Relaxed point defects in HgAs2 (P-3m1)

Each is one defect in a periodic cell, named by the atoms that it adds and removes. Nearby atoms may have rearranged, and its site needn't be the most stable one. Unless it was free, the lattice is the bulk crystal's, which may come from another functional.

One As vacancy (As35Hg18, charge +3), relaxed in r2SCAN+rVV10:
53
Lattice="10.6531 0 0 5.3266 9.2259 0 0 0 14.7688" pbc="T T T"
Hg 6.127 0.978 0.034
Hg 9.537 6.824 0.091
Hg 0.146 0.053 0.401
Hg 3.078 0.371 0.425
Hg 9.574 2.514 0.397
Hg 5.34 3.857 0.828
As 11.555 8.104 2.656
As 9.871 4.874 3.125
As 13.382 4.922 3.188
As 8.222 1.977 3.267
As 4.3 2.058 3.301
As 15.232 8.3 3.325
As 6.263 5.058 3.362
As 7.933 8.314 3.376
As 6.232 0.835 4.197
As 9.893 7.095 4.213
As 13.229 7.158 4.238
As 8.09 4.015 4.648
As 4.487 4.07 4.734
As 11.591 4.244 4.73
As 6.243 7.125 4.73
As 9.742 0.947 4.904
As 2.955 0.841 5.036
Hg 10.161 8.921 6.896
Hg 13.154 9.217 6.893
Hg 11.564 6.135 6.991
Hg 8.23 6.32 7.245
Hg 6.246 2.901 7.259
Hg 4.102 6.479 7.272
Hg 1.119 0.098 7.438
Hg 9.794 3.21 7.439
Hg 2.743 3.271 7.464
As 10.933 5.118 10.026
As 7.284 5.091 10.077
As 9.151 8.231 10.163
As 9.207 1.924 10.318
As 2.065 1.967 10.31
As 5.631 1.996 10.304
As 3.832 5.134 10.27
As 12.752 8.171 10.262
As 5.546 8.213 10.354
As 9.119 4.146 11.399
As 12.647 4.119 11.525
As 7.413 7.097 11.516
As 10.92 7.117 11.488
As 5.614 4.083 11.61
As 3.864 0.975 11.662
As 7.389 0.962 11.694
As 14.456 7.137 11.731
As 10.973 1.002 11.779
Hg 3.034 3.118 14.069
Hg 7.825 4.431 14.195
Hg 5.765 6.588 14.423

One As vacancy (As35Hg18, charge +1), relaxed in r2SCAN+rVV10:
53
Lattice="10.6531 0 0 5.3266 9.2259 0 0 0 14.7688" pbc="T T T"
Hg 9.158 0.208 0.115
Hg 1.283 1.97 0.128
Hg 7.873 2.714 0.069
Hg 10.782 4.632 0.11
Hg 8.034 5.747 0.097
Hg 6.607 8.191 0.08
Hg 5.22 4.131 0.154
Hg 14.224 6.533 0.235
As 11.147 8.988 2.439
As 3.808 2.918 2.976
As 12.802 5.795 3.036
As 9.363 5.751 3.127
As 5.782 5.965 3.078
As 7.408 9.154 3.106
As 7.843 2.861 3.338
As 9.457 0.06 3.371
As 5.739 1.724 3.97
As 9.419 8.05 3.982
As 12.776 8.036 4.082
As 4.003 4.918 4.415
As 7.492 4.99 4.585
As 5.821 7.937 4.59
As 2.372 1.789 4.656
As 11.093 5.19 4.75
As 9.176 1.777 5.129
Hg 4.188 0.801 6.617
Hg 10.939 7.249 6.745
Hg 7.233 0.644 6.829
Hg 14.164 7.02 7.215
Hg 5.702 3.585 7.262
Hg 7.799 7.267 7.349
Hg 2.338 3.954 7.42
Hg 0.695 0.922 7.451
Hg 9.536 4.169 7.504
As 6.233 7.046 10.244
As 2.735 0.955 10.296
As 9.886 7.002 10.307
As 6.261 0.887 10.365
As 9.757 0.94 10.353
As 8.025 3.911 10.368
As 4.47 4.008 10.425
As 11.603 4 10.479
As 13.369 7.056 10.468
As 8.027 6.042 11.609
As 6.272 9.107 11.611
As 9.798 9.066 11.671
As 2.733 2.932 11.803
As 6.24 2.936 11.772
As 9.801 2.952 11.8
As 4.538 6.066 11.79
As 13.352 9.141 11.791
As 11.585 6.057 11.854
Hg 4.263 1.186 14.724

One As vacancy (As35Hg18, charge -1), relaxed in r2SCAN+rVV10:
53
Lattice="10.6531 0 0 5.3266 9.2259 0 0 0 14.7688" pbc="T T T"
Hg 5.709 6.206 0.046
Hg 8.535 9.174 0.007
Hg 10.33 0.025 0.057
Hg 9.739 3.08 0.126
Hg 8.834 6.04 0.089
Hg 12.009 5.953 0.059
As 10.492 8.112 2.787
As 3.098 2.078 2.891
As 6.898 8.123 2.873
As 14.13 8.206 2.907
As 7.136 2.048 2.972
As 5.114 4.921 3.021
As 8.772 4.984 3.194
As 12.137 5.055 3.289
As 5.091 0.961 4.116
As 1.266 0.939 4.214
As 9.084 1.025 4.28
As 5.176 7.043 4.278
As 8.704 7.205 4.259
As 12.268 7.324 4.316
As 3.33 3.952 4.471
As 6.91 4.006 4.461
As 10.405 4.289 4.853
Hg 2.015 0.098 7.185
Hg 9.568 0.14 7.318
Hg 10.511 9.215 7.26
Hg 5.112 3.113 7.406
Hg 8.552 3.146 7.433
Hg 12.298 3.157 7.421
Hg 4.076 6.146 7.364
Hg 8.238 6.35 7.361
Hg 11.46 6.257 7.378
As 14.14 8.227 10.331
As 3.527 2.059 10.426
As 7.044 2.073 10.429
As 10.614 2.061 10.357
As 5.384 5.126 10.384
As 8.901 5.137 10.41
As 12.457 5.131 10.354
As 7.075 8.208 10.357
As 10.609 8.234 10.415
As 5.273 7.213 11.715
As 1.717 1.034 11.762
As 5.286 1.041 11.836
As 8.847 1.032 11.757
As 3.586 4.146 11.778
As 7.134 4.126 11.823
As 10.696 4.107 11.762
As 8.838 7.201 11.781
As 12.408 7.179 11.751
Hg 2.407 2.993 14.633
Hg 5.769 3.022 14.76
Hg 12.168 9.207 14.766

One As vacancy (As35Hg18, charge +3), loosely relaxed in HSE06:
53
Lattice="10.6531 0 0 5.3266 9.2259 0 0 0 14.7688" pbc="T T T"
Hg 2.234 0.838 0.028
Hg 6.402 3.808 0.006
Hg 9.166 4.986 -0.001
Hg 9.207 7.727 0.007
Hg 9.675 2.258 0.137
Hg 2.895 3.647 0.201
Hg 15.494 8.749 0.381
As 11.687 8.191 2.59
As 6.325 5.151 3.123
As 4.364 2.109 3.191
As 9.967 4.951 3.243
As 8.393 2.065 3.337
As 13.359 4.963 3.257
As 7.988 8.386 3.253
As 15.347 8.476 3.431
As 6.341 0.938 4.074
As 9.968 7.237 4.099
As 13.357 7.255 4.161
As 4.615 4.135 4.571
As 8.053 4.176 4.589
As 6.376 7.115 4.623
As 2.977 0.952 4.882
As 11.644 4.381 4.943
As 9.759 1.027 5.121
Hg 10.18 9.129 6.615
Hg 11.658 6.519 6.716
Hg 13.159 9.166 6.775
Hg 6.246 2.814 7.227
Hg 4.219 6.497 7.264
Hg 8.416 6.459 7.335
Hg 1.194 0.079 7.434
Hg 2.795 3.212 7.395
Hg 9.723 3.363 7.444
As 7.303 4.913 10.142
As 3.747 4.919 10.243
As 10.9 4.955 10.216
As 2.041 1.815 10.343
As 9.136 1.763 10.301
As 5.543 7.993 10.336
As 9.129 8.033 10.344
As 5.593 1.775 10.37
As 12.666 8.016 10.389
As 9.092 3.918 11.504
As 5.554 3.922 11.572
As 12.635 3.923 11.63
As 7.352 6.902 11.605
As 10.916 0.815 11.71
As 10.885 6.943 11.686
As 14.446 6.913 11.68
As 3.798 0.832 11.753
As 7.377 0.828 11.767
Hg 4.544 6.048 14.696
Hg 5.692 0.941 14.762

One As vacancy (As35Hg18, charge +1), relaxed in HSE06:
53
Lattice="10.6531 0 0 5.3266 9.2259 0 0 0 14.7688" pbc="T T T"
Hg 9.15 0.215 0.09
Hg 1.271 1.967 0.121
Hg 7.878 2.718 0.067
Hg 10.772 4.625 0.1
Hg 8.035 5.755 0.099
Hg 6.596 8.188 0.1
Hg 5.218 4.133 0.17
Hg 14.23 6.538 0.233
As 11.127 8.986 2.496
As 3.82 2.906 3.008
As 12.808 5.799 3.07
As 5.779 5.946 3.082
As 7.417 9.141 3.127
As 9.364 5.755 3.159
As 7.841 2.855 3.329
As 9.458 0.05 3.352
As 5.751 1.724 3.993
As 9.415 8.045 4.022
As 12.784 8.042 4.089
As 4.009 4.912 4.434
As 7.488 4.98 4.579
As 5.819 7.925 4.573
As 2.388 1.768 4.677
As 11.1 5.22 4.782
As 9.185 1.769 5.098
Hg 4.197 0.79 6.565
Hg 7.235 0.648 6.722
Hg 10.964 7.281 6.687
Hg 5.709 3.565 7.241
Hg 14.193 7.036 7.197
Hg 7.825 7.254 7.324
Hg 0.686 0.902 7.423
Hg 2.338 3.965 7.405
Hg 9.531 4.157 7.465
As 2.711 0.957 10.313
As 9.865 7.011 10.331
As 6.23 7.053 10.267
As 6.258 0.898 10.37
As 9.761 0.947 10.38
As 8.033 3.914 10.385
As 4.469 4 10.424
As 11.602 4 10.483
As 13.357 7.068 10.451
As 8.016 6.043 11.628
As 6.266 9.106 11.635
As 9.789 9.085 11.669
As 2.733 2.93 11.8
As 6.243 2.94 11.769
As 9.805 2.962 11.808
As 4.518 6.068 11.768
As 11.581 6.066 11.835
As 13.347 9.143 11.784
Hg 4.263 1.177 14.754

One As vacancy (As35Hg18, charge -1), relaxed in HSE06:
53
Lattice="10.6531 0 0 5.3266 9.2259 0 0 0 14.7688" pbc="T T T"
Hg 5.701 6.196 0.04
Hg 8.537 9.174 0.015
Hg 12.174 9.206 0.01
Hg 10.339 0.024 0.057
Hg 9.719 3.078 0.116
Hg 8.845 6.047 0.094
Hg 12.027 5.959 0.059
As 10.488 8.103 2.791
As 3.095 2.072 2.908
As 6.905 8.127 2.891
As 14.136 8.225 2.917
As 7.137 2.041 2.985
As 5.123 4.913 3.031
As 8.773 4.99 3.194
As 12.133 5.058 3.289
As 5.088 0.959 4.103
As 1.258 0.941 4.214
As 9.084 1.031 4.295
As 5.174 7.048 4.268
As 8.712 7.202 4.267
As 12.266 7.326 4.3
As 3.334 3.952 4.464
As 6.918 4.003 4.454
As 10.399 4.285 4.841
Hg 2.014 0.102 7.172
Hg 10.528 9.221 7.25
Hg 9.557 0.147 7.319
Hg 8.214 6.334 7.349
Hg 5.118 3.123 7.398
Hg 8.55 3.148 7.428
Hg 12.286 3.168 7.414
Hg 4.07 6.145 7.363
Hg 11.446 6.253 7.36
As 14.145 8.227 10.345
As 3.532 2.061 10.428
As 7.05 2.076 10.437
As 10.619 2.065 10.369
As 5.369 5.123 10.393
As 8.902 5.135 10.416
As 12.454 5.125 10.362
As 7.075 8.212 10.363
As 10.608 8.231 10.418
As 5.278 7.212 11.713
As 12.407 7.176 11.743
As 1.726 1.035 11.758
As 5.292 1.041 11.827
As 8.854 1.032 11.755
As 3.579 4.137 11.777
As 7.13 4.132 11.812
As 10.697 4.108 11.765
As 8.834 7.201 11.776
Hg 2.404 2.987 14.639
Hg 5.774 3.013 14.754
